Relaxed point defects in Ge2TeS3 (I-4)

Each is one defect in a periodic cell, named by the atoms that it adds and removes. Nearby atoms may have rearranged, and its site needn't be the most stable one. Unless it was free, the lattice is the bulk crystal's, which may come from another functional.

One Ge vacancy (Ge23S36Te12), relaxed in r2SCAN:
71
Lattice="4.1853 -4.1853 -9.3085 0 0 -18.6171 8.3707 16.7414 0" pbc="T T T"
S 10.265 8.66 -26.729
Ge 10.23 10.466 -25.375
S 4.488 -2.018 -24.436
S 8.313 6.18 -24.287
Ge 4.245 -0.071 -23.313
S 6.382 4.069 -22.314
S 6.174 0.209 -22.202
S 10.312 12.743 -22.159
S 2.409 -0.247 -22.133
Ge 6.252 2.169 -21.125
Ge 10.396 14.64 -20.79
S 4.2 -2.413 -19.953
S 4.352 2.242 -19.905
S 4.076 5.976 -19.871
Te 8.256 6.157 -19.912
Te 8.46 10.613 -19.867
Te 8.245 16.151 -18.861
Ge 4.218 4.095 -18.658
Ge 8.379 8.372 -18.637
Te 2.349 -0.219 -17.58
S 10.726 12.434 -17.454
Te 6.181 0.01 -17.35
S 2.334 3.943 -17.446
S 6.066 4.234 -17.399
Te 6.14 8.407 -17.401
Ge 2.21 2.03 -16.261
Ge 6.143 6.151 -16.206
Ge 10.606 10.552 -16.206
S 8.597 10.675 -15.208
S 4.121 1.832 -15.084
S 8.108 6.05 -15.131
S 8.061 14.484 -15.073
S 4.319 -2.16 -14.976
S 4.276 6.313 -14.974
Ge 4.212 -0.146 -14.009
Ge 4.208 8.339 -14.001
Ge 8.331 12.536 -14.007
S 2.216 -0.165 -12.978
S 6.197 -0.061 -12.957
S 6.221 8.43 -13.003
S 6.457 3.827 -12.857
S 10.251 12.738 -12.869
S 6.45 12.285 -12.84
Ge 6.368 1.858 -11.784
Ge 6.332 10.31 -11.783
Ge 10.364 14.692 -11.79
Te 4.299 -2.242 -10.63
Te 4.101 1.888 -10.613
Te 4.315 6.338 -10.601
S 8.49 6.535 -10.475
S 8.218 10.269 -10.55
S 8.516 14.795 -10.54
Ge 0.058 -0.015 -9.367
Ge 4.196 4.116 -9.348
Ge 8.367 8.426 -9.29
S 1.905 0.005 -8.093
Te 6.426 4.087 -8.091
Te 6.409 12.458 -8.053
S 6.519 8.284 -8.036
Te 10.356 12.784 -7.856
Ge 2.023 1.905 -6.893
Ge 6.434 6.345 -6.883
S 4.034 1.795 -5.928
S 4.475 6.452 -5.798
S 8.271 14.593 -5.632
S 8.372 10.578 -5.533
Ge 4.189 8.352 -4.655
Ge 8.352 12.612 -4.537
S 6.331 12.587 -3.552
S 6.056 8.679 -3.47
Ge 6.184 10.663 -2.409
